Relaxed surfaces of Sc5Zr4N10 (C2/m)

Miller indices refer to the conventional cell with roughly a = 10.2 Å, b = 4.5 Å, c = 10.2 Å, beta = 90.1°. A slab's termination, or an adsorbate's site, needn't be the most stable one. Unless it was free, the lattice is the bulk crystal's, which may come from another functional.

A (010) slab with H added as an adsorbate (1 H, 40 N, 20 Sc and 16 Zr atoms), relaxed in RPBE with the first 38 atoms held:
77
Lattice="10.2417 0 0 0.0095 10.2576 0 0 0 21.7718" pbc="T T F"
N 5.126 5.129 6.001
N 9.182 3.101 6.245
N 1.07 7.157 6.245
N 0 0 6.275
Sc 8.155 1.015 6.277
N 2.916 1.141 6.317
Sc 0.963 2.026 6.318
Zr 4.085 2.977 6.321
N 2.076 4.097 6.297
Sc 0.005 5.129 6.32
N 8.175 6.161 6.297
Zr 6.167 7.281 6.321
Sc 9.288 8.231 6.318
N 7.335 9.117 6.317
Sc 2.096 9.242 6.277
N 6.18 2.252 6.367
Zr 7.119 4.174 6.39
Zr 3.133 6.084 6.39
N 4.072 8.006 6.367
N 4.058 2.925 8.441
N 6.194 7.332 8.441
Sc 0 0 8.501
Zr 3.117 0.949 8.506
N 8.164 1.026 8.473
N 1.009 2.042 8.505
Zr 6.101 1.996 8.498
Sc 9.247 3.089 8.51
Sc 2.038 4.078 8.508
N 7.279 4.073 8.482
N 0.005 5.129 8.488
N 2.972 6.184 8.482
Sc 8.213 6.179 8.508
Sc 1.005 7.169 8.51
N 9.242 8.216 8.505
Zr 4.151 8.261 8.498
N 2.087 9.231 8.473
Zr 7.135 9.309 8.506
N 5.121 0 8.557
Zr 7.115 4.177 10.694
N 5.142 5.116 10.727
Sc 9.267 8.221 10.737
N 10.24 0.003 10.782
N 2.95 1.063 10.801
Sc 8.2 1.054 10.762
Sc 0.989 2.048 10.753
N 6.186 2.184 10.828
Zr 4.144 3.128 10.768
N 9.203 3.099 10.802
N 2.075 4.105 10.803
Sc 10.245 5.13 10.766
Zr 3.124 6.077 10.753
N 8.183 6.148 10.797
Zr 6.117 7.118 10.764
N 1.026 7.176 10.766
N 4.068 8.061 10.831
Sc 2.048 9.209 10.756
N 7.291 9.189 10.791
Sc 10.225 0.006 12.943
Zr 3.061 0.975 12.886
Zr 6.074 1.975 12.924
N 4.074 2.864 12.935
Sc 1.002 7.17 12.944
N 6.204 7.365 12.927
Zr 4.098 8.109 12.933
Zr 7.163 9.262 12.875
N 8.177 1.024 12.987
N 1.039 2.04 13.034
Sc 9.272 3.103 12.975
Sc 2.084 4.135 12.986
N 0.008 5.133 13.006
Sc 8.241 6.213 12.975
N 2.937 6.267 12.956
N 9.196 8.23 13.027
N 2.087 9.224 12.988
N 7.287 4.039 13.1
N 5.143 0.023 13.242
H 6.443 4.512 13.463

A (010) slab with H added as an adsorbate (1 H, 40 N, 20 Sc and 16 Zr atoms), relaxed in RPBE with the first 38 atoms held:
77
Lattice="10.2417 0 0 0.0095 10.2576 0 0 0 21.7718" pbc="T T F"
N 5.126 5.129 6.001
N 9.182 3.101 6.245
N 1.07 7.157 6.245
N 0 0 6.275
Sc 8.155 1.015 6.277
N 2.916 1.141 6.317
Sc 0.963 2.026 6.318
Zr 4.085 2.977 6.321
N 2.076 4.097 6.297
Sc 0.005 5.129 6.32
N 8.175 6.161 6.297
Zr 6.167 7.281 6.321
Sc 9.288 8.231 6.318
N 7.335 9.117 6.317
Sc 2.096 9.242 6.277
N 6.18 2.252 6.367
Zr 7.119 4.174 6.39
Zr 3.133 6.084 6.39
N 4.072 8.006 6.367
N 4.058 2.925 8.441
N 6.194 7.332 8.441
Sc 0 0 8.501
Zr 3.117 0.949 8.506
N 8.164 1.026 8.473
N 1.009 2.042 8.505
Zr 6.101 1.996 8.498
Sc 9.247 3.089 8.51
Sc 2.038 4.078 8.508
N 7.279 4.073 8.482
N 0.005 5.129 8.488
N 2.972 6.184 8.482
Sc 8.213 6.179 8.508
Sc 1.005 7.169 8.51
N 9.242 8.216 8.505
Zr 4.151 8.261 8.498
N 2.087 9.231 8.473
Zr 7.135 9.309 8.506
N 5.121 0 8.557
Sc 0.994 2.046 10.736
Zr 7.134 4.186 10.721
N 5.126 5.129 10.707
Zr 3.118 6.071 10.721
Sc 9.257 8.212 10.736
N 0 0 10.782
N 2.967 1.055 10.816
Sc 8.209 1.058 10.766
Zr 4.151 3.138 10.772
N 9.242 3.085 10.77
N 2.081 4.108 10.8
Sc 0.005 5.129 10.761
N 8.17 6.149 10.8
Zr 6.1 7.119 10.772
N 1.009 7.172 10.77
Sc 2.042 9.2 10.766
N 7.284 9.202 10.816
N 6.197 2.197 10.853
N 4.054 8.061 10.853
Sc 0 0 12.942
Zr 3.036 1.011 12.884
N 4.065 2.878 12.92
Sc 9.301 3.107 12.947
Sc 0.95 7.15 12.947
N 6.186 7.379 12.92
Zr 7.215 9.247 12.884
N 8.175 1.044 12.993
N 1.083 2.011 13.04
Zr 6.208 2.23 12.952
N 7.335 4.001 12.978
Sc 2.109 4.146 12.985
N 0.005 5.129 13.009
Sc 8.142 6.112 12.985
N 2.917 6.256 12.978
Zr 4.044 8.028 12.952
N 9.168 8.247 13.04
N 2.077 9.214 12.993
N 5.121 0 13.56
H 5.121 0.001 14.597

A (010) slab with OH added as an adsorbate (1 H, 40 N, 1 O, 20 Sc and 16 Zr atoms), relaxed in RPBE with the first 38 atoms held:
78
Lattice="10.2417 0 0 0.0095 10.2576 0 0 0 21.7718" pbc="T T F"
N 5.126 5.129 6.001
N 9.182 3.101 6.245
N 1.07 7.157 6.245
N 0 0 6.275
Sc 8.155 1.015 6.277
N 2.916 1.141 6.317
Sc 0.963 2.026 6.318
Zr 4.085 2.977 6.321
N 2.076 4.097 6.297
Sc 0.005 5.129 6.32
N 8.175 6.161 6.297
Zr 6.167 7.281 6.321
Sc 9.288 8.231 6.318
N 7.335 9.117 6.317
Sc 2.096 9.242 6.277
N 6.18 2.252 6.367
Zr 7.119 4.174 6.39
Zr 3.133 6.084 6.39
N 4.072 8.006 6.367
N 4.058 2.925 8.441
N 6.194 7.332 8.441
Sc 0 0 8.501
Zr 3.117 0.949 8.506
N 8.164 1.026 8.473
N 1.009 2.042 8.505
Zr 6.101 1.996 8.498
Sc 9.247 3.089 8.51
Sc 2.038 4.078 8.508
N 7.279 4.073 8.482
N 0.005 5.129 8.488
N 2.972 6.184 8.482
Sc 8.213 6.179 8.508
Sc 1.005 7.169 8.51
N 9.242 8.216 8.505
Zr 4.151 8.261 8.498
N 2.087 9.231 8.473
Zr 7.135 9.309 8.506
N 5.121 0 8.557
N 6.183 2.24 10.733
N 5.13 5.121 10.737
N 10.235 0.002 10.784
N 2.969 1.048 10.796
Sc 8.152 1.079 10.796
Sc 1 2.036 10.773
Zr 4.191 3.081 10.826
N 9.233 3.088 10.773
N 2.092 4.09 10.796
Zr 7.116 4.151 10.79
Sc 10.24 5.134 10.773
Zr 3.133 6.056 10.774
N 8.171 6.163 10.792
Zr 6.106 7.113 10.767
N 1.009 7.168 10.761
N 4.064 8.037 10.826
Sc 9.243 8.229 10.766
Sc 2.042 9.2 10.768
N 7.272 9.211 10.785
Zr 3.141 0.924 12.893
N 4.06 2.853 12.915
N 2.902 6.238 12.945
N 6.189 7.369 12.896
Zr 7.087 9.322 12.876
Sc 10.233 0.001 12.953
N 8.126 1.042 12.966
N 1.044 2.018 13.024
Sc 9.304 3.116 12.965
N 7.359 4.036 12.965
Sc 2.096 4.123 13.004
N 0.019 5.122 12.982
Sc 8.151 6.167 12.991
Sc 0.971 7.155 12.951
Zr 4.111 8.111 12.956
N 9.173 8.235 13.017
N 2.054 9.214 12.959
N 5.057 10.143 13.266
Zr 6.196 2.274 13.351
O 6.191 2.335 15.35
H 6.319 3.057 15.977

A (010) slab with OH added as an adsorbate (1 H, 40 N, 1 O, 20 Sc and 16 Zr atoms), relaxed in RPBE with the first 38 atoms held:
78
Lattice="10.2417 0 0 0.0095 10.2576 0 0 0 21.7718" pbc="T T F"
N 5.126 5.129 6.001
N 9.182 3.101 6.245
N 1.07 7.157 6.245
N 0 0 6.275
Sc 8.155 1.015 6.277
N 2.916 1.141 6.317
Sc 0.963 2.026 6.318
Zr 4.085 2.977 6.321
N 2.076 4.097 6.297
Sc 0.005 5.129 6.32
N 8.175 6.161 6.297
Zr 6.167 7.281 6.321
Sc 9.288 8.231 6.318
N 7.335 9.117 6.317
Sc 2.096 9.242 6.277
N 6.18 2.252 6.367
Zr 7.119 4.174 6.39
Zr 3.133 6.084 6.39
N 4.072 8.006 6.367
N 4.058 2.925 8.441
N 6.194 7.332 8.441
Sc 0 0 8.501
Zr 3.117 0.949 8.506
N 8.164 1.026 8.473
N 1.009 2.042 8.505
Zr 6.101 1.996 8.498
Sc 9.247 3.089 8.51
Sc 2.038 4.078 8.508
N 7.279 4.073 8.482
N 0.005 5.129 8.488
N 2.972 6.184 8.482
Sc 8.213 6.179 8.508
Sc 1.005 7.169 8.51
N 9.242 8.216 8.505
Zr 4.151 8.261 8.498
N 2.087 9.231 8.473
Zr 7.135 9.309 8.506
N 5.121 0 8.557
N 2.101 4.104 10.728
N 5.121 5.128 10.733
Sc 8.222 1.046 10.766
N 2.964 1.061 10.794
Sc 1.013 2.064 10.788
N 6.185 2.206 10.823
Zr 4.111 3.137 10.807
N 9.245 3.09 10.768
Zr 7.119 4.178 10.773
Sc 0.025 5.117 10.798
Zr 3.102 6.06 10.811
N 8.159 6.155 10.791
Zr 6.094 7.119 10.778
N 1.013 7.167 10.771
N 4.062 8.053 10.821
Sc 9.252 8.215 10.764
Sc 2.043 9.21 10.766
N 7.288 9.203 10.784
N 10.247 10.255 10.775
Zr 3.113 0.957 12.899
N 4.102 2.848 12.891
N 7.329 3.976 12.944
N 6.174 7.386 12.89
Zr 7.129 9.295 12.879
Sc 0.007 0.012 12.951
N 8.163 1.03 12.956
N 1.046 1.976 13.003
Zr 6.165 2.137 12.953
Sc 9.29 3.109 12.967
N 10.187 5.163 12.971
Sc 8.175 6.132 12.998
N 2.924 6.314 12.954
Sc 0.958 7.161 12.972
Zr 4.092 8.126 12.951
N 9.178 8.231 13.02
N 2.075 9.232 12.959
N 5.128 10.248 13.275
Sc 2.148 4.144 13.362
O 2.171 4.118 15.296
H 2.735 4.523 15.967

A (010) slab (40 N, 20 Sc and 16 Zr atoms), relaxed in RPBE with the first 38 atoms held:
76
Lattice="10.2417 0 0 0.0095 10.2576 0 0 0 21.7718" pbc="T T F"
N 5.126 5.129 6.001
N 9.182 3.101 6.245
N 1.07 7.157 6.245
N 0 0 6.275
Sc 8.155 1.015 6.277
N 2.916 1.141 6.317
Sc 0.963 2.026 6.318
Zr 4.085 2.977 6.321
N 2.076 4.097 6.297
Sc 0.005 5.129 6.32
N 8.175 6.161 6.297
Zr 6.167 7.281 6.321
Sc 9.288 8.231 6.318
N 7.335 9.117 6.317
Sc 2.096 9.242 6.277
N 6.18 2.252 6.367
Zr 7.119 4.174 6.39
Zr 3.133 6.084 6.39
N 4.072 8.006 6.367
N 4.058 2.925 8.441
N 6.194 7.332 8.441
Sc 0 0 8.501
Zr 3.117 0.949 8.506
N 8.164 1.026 8.473
N 1.009 2.042 8.505
Zr 6.101 1.996 8.498
Sc 9.247 3.089 8.51
Sc 2.038 4.078 8.508
N 7.279 4.073 8.482
N 0.005 5.129 8.488
N 2.972 6.184 8.482
Sc 8.213 6.179 8.508
Sc 1.005 7.169 8.51
N 9.242 8.216 8.505
Zr 4.151 8.261 8.498
N 2.087 9.231 8.473
Zr 7.135 9.309 8.506
N 5.121 0 8.557
N 5.125 5.128 10.713
N 0 0 10.785
Sc 8.209 1.049 10.764
N 2.968 1.056 10.789
Sc 0.999 2.04 10.762
N 6.188 2.204 10.83
Zr 4.144 3.133 10.773
N 9.237 3.087 10.766
N 2.082 4.102 10.8
Zr 7.129 4.18 10.763
Sc 0.004 5.129 10.771
Zr 3.12 6.079 10.765
N 8.169 6.155 10.801
Zr 6.104 7.125 10.772
N 1.014 7.17 10.766
N 4.063 8.054 10.832
Sc 9.251 8.217 10.761
Sc 2.045 9.207 10.764
N 7.284 9.203 10.79
Zr 3.13 0.955 12.882
Zr 6.164 2.153 12.949
N 4.066 2.877 12.904
N 6.185 7.38 12.907
Zr 7.125 9.3 12.882
Sc 0.002 0 12.952
N 8.168 1.033 12.973
N 1.064 2.027 13.027
Sc 9.283 3.102 12.954
N 7.329 3.987 12.955
Sc 2.092 4.114 12.994
N 0.004 5.128 12.998
Sc 8.157 6.143 12.994
N 2.92 6.269 12.955
Sc 0.968 7.155 12.954
Zr 4.092 8.106 12.951
N 9.186 8.231 13.028
N 2.079 9.226 12.974
N 5.129 10.256 13.271

A (010) slab with C added as an adsorbate (1 C, 40 N, 20 Sc and 16 Zr atoms), relaxed in RPBE with the first 38 atoms held:
77
Lattice="10.2417 0 0 0.0095 10.2576 0 0 0 21.7718" pbc="T T F"
N 5.126 5.129 6.001
N 9.182 3.101 6.245
N 1.07 7.157 6.245
N 0 0 6.275
Sc 8.155 1.015 6.277
N 2.916 1.141 6.317
Sc 0.963 2.026 6.318
Zr 4.085 2.977 6.321
N 2.076 4.097 6.297
Sc 0.005 5.129 6.32
N 8.175 6.161 6.297
Zr 6.167 7.281 6.321
Sc 9.288 8.231 6.318
N 7.335 9.117 6.317
Sc 2.096 9.242 6.277
N 6.18 2.252 6.367
Zr 7.119 4.174 6.39
Zr 3.133 6.084 6.39
N 4.072 8.006 6.367
N 4.058 2.925 8.441
N 6.194 7.332 8.441
Sc 0 0 8.501
Zr 3.117 0.949 8.506
N 8.164 1.026 8.473
N 1.009 2.042 8.505
Zr 6.101 1.996 8.498
Sc 9.247 3.089 8.51
Sc 2.038 4.078 8.508
N 7.279 4.073 8.482
N 0.005 5.129 8.488
N 2.972 6.184 8.482
Sc 8.213 6.179 8.508
Sc 1.005 7.169 8.51
N 9.242 8.216 8.505
Zr 4.151 8.261 8.498
N 2.087 9.231 8.473
Zr 7.135 9.309 8.506
N 5.121 0 8.557
N 5.125 5.128 10.719
N 0 0.005 10.78
Sc 8.195 1.029 10.754
N 2.962 1.067 10.781
Sc 0.992 2.035 10.753
N 6.188 2.215 10.824
N 9.247 3.087 10.762
Zr 4.154 3.154 10.756
N 2.086 4.112 10.792
Zr 7.123 4.21 10.759
Sc 0.007 5.125 10.763
Zr 3.149 6.096 10.765
N 8.2 6.152 10.788
N 1.015 7.175 10.76
Zr 6.124 7.205 10.758
N 4.045 8.084 10.796
Sc 9.241 8.207 10.773
Sc 2.06 9.2 10.756
N 7.279 9.197 10.807
Zr 3.117 0.995 12.864
Zr 6.15 2.178 12.941
N 4.075 2.885 12.905
Sc 9.289 3.068 12.943
N 2.908 6.282 12.945
N 6.153 7.138 12.934
Sc 0.973 7.156 12.948
Zr 7.17 9.381 12.929
Sc 0.036 10.235 12.945
N 8.161 1.015 12.988
N 1.077 2.028 13.019
N 7.359 3.983 12.952
Sc 2.098 4.133 12.988
N 0.016 5.122 12.995
Sc 8.257 6.069 13.03
Zr 4.015 8.165 12.978
N 9.207 8.25 13.022
N 2.075 9.229 12.975
N 5.138 10.253 13.22
C 6.116 7.311 14.177

A (010) slab with C added as an adsorbate (1 C, 40 N, 20 Sc and 16 Zr atoms), relaxed in RPBE with the first 38 atoms held:
77
Lattice="10.2417 0 0 0.0095 10.2576 0 0 0 21.7718" pbc="T T F"
N 5.126 5.129 6.001
N 9.182 3.101 6.245
N 1.07 7.157 6.245
N 0 0 6.275
Sc 8.155 1.015 6.277
N 2.916 1.141 6.317
Sc 0.963 2.026 6.318
Zr 4.085 2.977 6.321
N 2.076 4.097 6.297
Sc 0.005 5.129 6.32
N 8.175 6.161 6.297
Zr 6.167 7.281 6.321
Sc 9.288 8.231 6.318
N 7.335 9.117 6.317
Sc 2.096 9.242 6.277
N 6.18 2.252 6.367
Zr 7.119 4.174 6.39
Zr 3.133 6.084 6.39
N 4.072 8.006 6.367
N 4.058 2.925 8.441
N 6.194 7.332 8.441
Sc 0 0 8.501
Zr 3.117 0.949 8.506
N 8.164 1.026 8.473
N 1.009 2.042 8.505
Zr 6.101 1.996 8.498
Sc 9.247 3.089 8.51
Sc 2.038 4.078 8.508
N 7.279 4.073 8.482
N 0.005 5.129 8.488
N 2.972 6.184 8.482
Sc 8.213 6.179 8.508
Sc 1.005 7.169 8.51
N 9.242 8.216 8.505
Zr 4.151 8.261 8.498
N 2.087 9.231 8.473
Zr 7.135 9.309 8.506
N 5.121 0 8.557
Sc 0.005 5.129 10.745
N 5.126 5.129 10.726
N 0 0 10.78
N 2.969 1.053 10.779
Sc 8.213 1.058 10.751
Sc 1 2.057 10.769
N 6.185 2.202 10.82
N 9.226 3.076 10.765
Zr 4.148 3.152 10.754
N 2.089 4.096 10.79
Zr 7.158 4.173 10.783
Zr 3.093 6.084 10.783
N 8.163 6.162 10.79
Zr 6.103 7.106 10.754
N 1.025 7.181 10.765
N 4.066 8.056 10.82
Sc 9.251 8.201 10.769
Sc 2.038 9.2 10.751
N 7.282 9.204 10.779
Sc 0 0 12.941
Zr 3.125 0.929 12.863
Zr 6.134 2.158 12.943
N 4.055 2.881 12.924
N 0.006 5.128 12.885
N 6.197 7.377 12.924
Zr 4.117 8.1 12.943
Zr 7.126 9.329 12.863
N 8.182 1.034 12.975
N 1.083 2.009 13.023
Sc 9.231 3 12.998
Sc 2.221 4.031 13.043
N 7.313 3.956 12.966
Sc 8.03 6.226 13.042
N 2.939 6.302 12.966
Sc 1.021 7.257 12.998
N 9.169 8.248 13.023
N 2.07 9.223 12.975
N 5.121 0 13.252
C 0.006 5.128 14.152

A (010) slab with C added as an adsorbate (1 C, 40 N, 20 Sc and 16 Zr atoms), relaxed in RPBE with the first 38 atoms held:
77
Lattice="10.2417 0 0 0.0095 10.2576 0 0 0 21.7718" pbc="T T F"
N 5.126 5.129 6.001
N 9.182 3.101 6.245
N 1.07 7.157 6.245
N 0 0 6.275
Sc 8.155 1.015 6.277
N 2.916 1.141 6.317
Sc 0.963 2.026 6.318
Zr 4.085 2.977 6.321
N 2.076 4.097 6.297
Sc 0.005 5.129 6.32
N 8.175 6.161 6.297
Zr 6.167 7.281 6.321
Sc 9.288 8.231 6.318
N 7.335 9.117 6.317
Sc 2.096 9.242 6.277
N 6.18 2.252 6.367
Zr 7.119 4.174 6.39
Zr 3.133 6.084 6.39
N 4.072 8.006 6.367
N 4.058 2.925 8.441
N 6.194 7.332 8.441
Sc 0 0 8.501
Zr 3.117 0.949 8.506
N 8.164 1.026 8.473
N 1.009 2.042 8.505
Zr 6.101 1.996 8.498
Sc 9.247 3.089 8.51
Sc 2.038 4.078 8.508
N 7.279 4.073 8.482
N 0.005 5.129 8.488
N 2.972 6.184 8.482
Sc 8.213 6.179 8.508
Sc 1.005 7.169 8.51
N 9.242 8.216 8.505
Zr 4.151 8.261 8.498
N 2.087 9.231 8.473
Zr 7.135 9.309 8.506
N 5.121 0 8.557
Sc 0.979 2.048 10.706
Zr 7.13 4.206 10.68
Sc 0.006 5.129 10.745
N 5.126 5.127 10.716
Zr 3.125 6.05 10.682
Sc 9.271 8.209 10.706
N 0 -0.001 10.775
N 2.951 1.064 10.839
Sc 8.186 1.068 10.776
Zr 4.161 3.105 10.791
N 9.238 3.089 10.77
N 2.079 4.103 10.798
N 8.17 6.155 10.799
N 1.012 7.169 10.77
Zr 6.094 7.15 10.792
Sc 2.061 9.191 10.774
N 7.298 9.192 10.84
N 6.208 2.219 10.877
N 4.044 8.038 10.878
Sc 10.238 0 12.915
Zr 2.9 1.06 12.911
Sc 9.32 3.118 12.934
Sc 0.932 7.141 12.933
Zr 7.346 9.193 12.91
N 8.17 1.052 13.004
N 1.062 2.016 13.043
Zr 6.267 2.351 13.008
N 4.073 2.823 12.955
N 7.366 4.061 13.016
Sc 2.093 4.167 12.976
N 0.008 5.13 13.006
Sc 8.157 6.089 12.978
N 2.894 6.203 13.008
N 6.175 7.432 12.954
Zr 3.983 7.912 13.004
N 9.19 8.245 13.042
N 2.087 9.203 13.004
C 5.38 0.512 14.388
N 4.805 9.73 14.407

A (010) slab (50 N, 25 Sc and 20 Zr atoms), relaxed in r2SCAN:
95
Lattice="10.1506 0 0 0.0148 10.1618 0 0 0 23.9539" pbc="T T F"
N 5.075 0 7.261
N 8.103 1.026 7.548
N 1.058 2.008 7.514
Sc 2.09 4.079 7.523
N 0.007 5.081 7.535
Sc 8.076 6.083 7.523
N 9.108 8.154 7.514
N 2.062 9.135 7.548
Sc 0 0 7.57
Zr 3.102 0.941 7.638
Zr 6.111 2.142 7.565
N 4.028 2.846 7.614
Sc 9.214 3.071 7.565
N 7.276 3.952 7.574
N 2.89 6.21 7.574
Sc 0.951 7.091 7.565
N 6.138 7.316 7.614
Zr 4.055 8.02 7.565
Zr 7.064 9.221 7.638
N 0 0 9.719
N 2.944 1.03 9.719
Sc 0.996 2.021 9.746
N 6.148 2.176 9.686
Zr 4.115 3.098 9.749
N 9.174 3.057 9.727
N 2.069 4.065 9.709
Sc 0.007 5.081 9.735
N 8.097 6.097 9.709
N 0.992 7.105 9.727
Zr 6.05 7.064 9.749
N 4.018 7.986 9.686
Sc 9.17 8.14 9.746
N 7.222 9.131 9.719
Sc 8.134 1.039 9.75
Zr 7.081 4.14 9.752
N 5.083 5.081 9.788
Zr 3.084 6.022 9.752
Sc 2.031 9.123 9.75
Sc 0 0 11.977
N 5.075 0 11.977
Zr 3.108 0.94 11.977
N 8.114 1.02 11.977
N 1.041 2.02 11.977
Zr 6.068 2.022 11.977
N 4.027 2.871 11.977
Sc 9.187 3.069 11.977
Sc 2.039 4.049 11.977
N 7.245 3.978 11.977
N 0.007 5.081 11.977
Sc 8.127 6.113 11.977
N 2.921 6.184 11.977
Sc 0.979 7.093 11.977
N 6.138 7.291 11.977
Zr 4.097 8.14 11.977
N 9.124 8.142 11.977
N 2.052 9.142 11.977
Zr 7.057 9.222 11.977
N 0 0 14.234
N 2.944 1.03 14.235
Sc 8.134 1.039 14.204
Sc 0.996 2.021 14.208
Zr 4.115 3.098 14.204
N 9.174 3.057 14.227
N 2.069 4.065 14.245
Zr 7.081 4.14 14.202
Sc 0.007 5.081 14.218
N 5.083 5.081 14.166
Zr 3.084 6.022 14.202
N 8.097 6.097 14.245
N 0.992 7.105 14.227
Zr 6.05 7.064 14.204
Sc 9.17 8.14 14.208
Sc 2.031 9.123 14.204
N 7.222 9.131 14.235
N 6.148 2.176 14.268
N 4.018 7.986 14.268
Zr 3.102 0.941 16.316
N 4.028 2.846 16.34
N 6.138 7.316 16.34
Zr 7.064 9.221 16.316
Sc 0 0 16.384
N 8.103 1.026 16.405
N 1.058 2.008 16.44
Zr 6.111 2.142 16.389
Sc 9.214 3.071 16.389
N 7.276 3.952 16.38
Sc 2.09 4.079 16.431
N 0.007 5.081 16.419
Sc 8.076 6.083 16.431
N 2.89 6.21 16.38
Sc 0.951 7.091 16.389
Zr 4.055 8.02 16.389
N 9.108 8.154 16.44
N 2.062 9.135 16.405
N 5.075 0 16.693

A (010) slab with N2 beyond the crystal's formula (52 N, 25 Sc and 20 Zr atoms), relaxed in r2SCAN:
97
Lattice="10.1506 0 0 0.0148 10.1618 0 0 0 28.4308" pbc="T T F"
N 1.328 7.145 8.654
N 5.071 5.101 9.476
N 9.107 3.098 9.737
Zr 3.087 6.052 9.749
Sc 2.083 9.118 9.666
N 10.133 0.011 9.778
Sc 8.064 0.996 9.755
N 2.885 1.146 9.788
Sc 0.945 2.01 9.796
Zr 4.042 2.953 9.792
N 2.06 4.065 9.796
Sc 10.152 5.075 9.758
N 8.119 6.117 9.786
Zr 6.112 7.218 9.804
Sc 9.202 8.168 9.764
N 7.284 9.034 9.817
N 6.128 2.244 9.852
Zr 7.055 4.146 9.872
N 4.06 7.925 9.879
N 1.041 7.125 10.002
N 8.079 1.013 11.94
N 4.013 2.904 11.923
N 7.218 4.057 11.94
N 6.151 7.257 11.928
N 5.071 0.001 12.019
Zr 3.075 0.924 11.953
N 0.983 2.016 11.952
Zr 6.039 1.975 11.975
Sc 9.168 3.072 11.977
Sc 2.031 4.078 11.964
N 10.152 5.071 11.968
N 2.96 6.114 11.993
Sc 8.155 6.117 11.983
Sc 1.007 7.102 11.997
Zr 4.098 8.151 11.98
N 9.159 8.151 11.988
N 2.085 9.151 11.995
Zr 7.085 9.213 12.007
Sc 0.018 10.151 11.96
N 0 0 14.215
Sc 8.131 1.032 14.221
N 2.918 1.112 14.21
Sc 0.978 2.016 14.209
N 6.118 2.219 14.2
Zr 4.088 3.069 14.196
N 9.118 3.054 14.171
N 2.051 4.057 14.214
Zr 7.053 4.135 14.243
Sc 0.007 5.081 14.215
N 5.083 5.081 14.215
Zr 3.112 6.027 14.188
N 8.114 6.105 14.217
Zr 6.078 7.093 14.235
N 4.047 7.943 14.231
Sc 9.187 8.146 14.222
Sc 2.035 9.13 14.21
N 7.248 9.05 14.221
N 1.048 7.108 14.259
Zr 3.081 0.949 16.423
N 8.081 1.01 16.436
N 1.006 2.011 16.443
Sc 9.159 3.06 16.433
Sc 2.011 4.044 16.448
N 7.205 4.048 16.437
N 5.094 10.16 16.412
Sc 10.147 0.011 16.471
Zr 6.067 2.01 16.451
N 4.014 2.904 16.502
N 0.013 5.09 16.463
N 2.947 6.105 16.491
Sc 8.134 6.084 16.467
Sc 0.997 7.09 16.453
N 6.153 7.258 16.508
N 9.182 8.146 16.478
Zr 4.126 8.187 16.456
N 2.087 9.149 16.49
Zr 7.091 9.238 16.477
N 9.125 3.037 18.429
N 2.882 1.127 18.614
N 6.106 2.237 18.551
Zr 4.053 2.944 18.626
N 2.046 4.045 18.644
Zr 3.11 6.016 18.559
N 8.106 6.097 18.635
Zr 6.123 7.209 18.639
N 4.037 7.918 18.578
Sc 9.221 8.152 18.635
N 7.28 9.016 18.643
Sc 0.963 1.994 18.667
Zr 7.078 4.11 18.682
Sc 0.013 5.086 18.673
N 1.059 7.064 18.694
Sc 2.102 9.165 18.676
N 0.033 10.151 18.653
Sc 8.083 1.044 18.765
N 5.094 5.061 18.955
N 8.837 3.017 19.777

A (010) slab with N2Zr2 beyond the crystal's formula (52 N, 25 Sc and 22 Zr atoms), relaxed in r2SCAN:
99
Lattice="10.1506 0 0 0.0148 10.1618 0 0 0 28.4308" pbc="T T F"
N 5.599 8.617 8.095
N 5.047 5.066 9.446
Zr 6.048 7.21 9.426
Zr 5.139 10.055 9.424
N 3.059 1.025 9.69
N 6.099 2.068 9.706
N 9.129 3.085 9.739
N 8.085 6.09 9.723
N 0.025 0.013 9.774
Sc 8.191 1.026 9.793
Sc 1.011 2.013 9.783
Zr 4.063 3.082 9.795
N 2.059 4.059 9.771
Zr 7.096 4.116 9.821
Sc 10.148 5.091 9.806
N 1.037 7.091 9.766
Sc 9.163 8.168 9.812
Sc 1.991 9.119 9.794
Zr 3.049 6.083 9.886
N 3.919 8.032 9.911
N 7.309 9.234 9.898
N 5.079 0.002 11.786
N 1.032 2.023 11.931
N 4.025 2.928 11.893
N 7.192 4.025 11.895
N 10.15 5.083 11.947
Sc 0.007 0.009 11.999
Zr 3.074 0.945 12.009
N 8.125 1.05 11.974
Zr 6.078 2.022 11.986
Sc 9.18 3.067 11.98
Sc 2.034 4.054 11.988
N 2.946 6.128 11.968
Sc 8.063 6.133 11.957
Sc 0.963 7.102 12.01
N 6.138 7.273 12.014
Zr 4.134 8.112 12.012
N 9.143 8.131 11.966
N 2.041 9.151 11.968
Zr 7.094 9.186 11.996
N 0 0 14.215
Sc 8.122 1.033 14.21
N 2.926 1.063 14.169
Sc 0.989 2.023 14.211
N 6.151 2.174 14.179
Zr 4.103 3.081 14.199
N 9.138 3.074 14.205
N 2.057 4.062 14.223
Zr 7.065 4.143 14.21
Sc 0.007 5.081 14.215
N 5.083 5.081 14.215
Zr 3.101 6.019 14.221
N 8.108 6.1 14.208
N 1.027 7.088 14.226
Zr 6.062 7.081 14.232
Sc 9.176 8.139 14.22
Sc 2.043 9.129 14.221
N 4.015 7.988 14.251
N 7.239 9.099 14.262
Zr 3.071 0.976 16.435
Zr 6.032 2.05 16.419
N 4.027 2.889 16.417
Sc 9.202 3.06 16.421
Sc 8.131 6.108 16.442
Zr 4.088 8.139 16.445
Zr 7.092 9.217 16.422
Sc 10.158 10.152 16.432
N 8.124 1.01 16.463
N 1.022 2.03 16.464
Sc 2.102 4.029 16.474
N 7.219 4.034 16.463
N 0.016 5.079 16.483
N 2.973 6.137 16.536
Sc 0.986 7.095 16.451
N 6.14 7.234 16.538
N 9.133 8.138 16.499
N 2.04 9.112 16.457
N 5.086 10.16 16.645
N 2.856 0.928 18.533
N 6.246 2.13 18.52
Zr 7.117 4.078 18.544
Sc 8.174 1.042 18.636
Sc 1.002 1.994 18.619
Sc 0.018 5.071 18.625
Zr 3.069 6.046 18.61
Zr 6.103 7.08 18.636
Sc 9.154 8.149 18.648
Sc 1.974 9.135 18.637
N 9.128 3.07 18.665
N 2.08 4.072 18.708
N 8.107 6.103 18.66
N 1.036 7.076 18.692
N 4.066 8.094 18.724
N 7.106 9.137 18.74
N 10.14 10.149 18.657
Zr 5.027 0.106 19.006
Zr 4.118 2.952 19.005
N 5.119 5.096 18.984
N 4.567 1.544 20.336
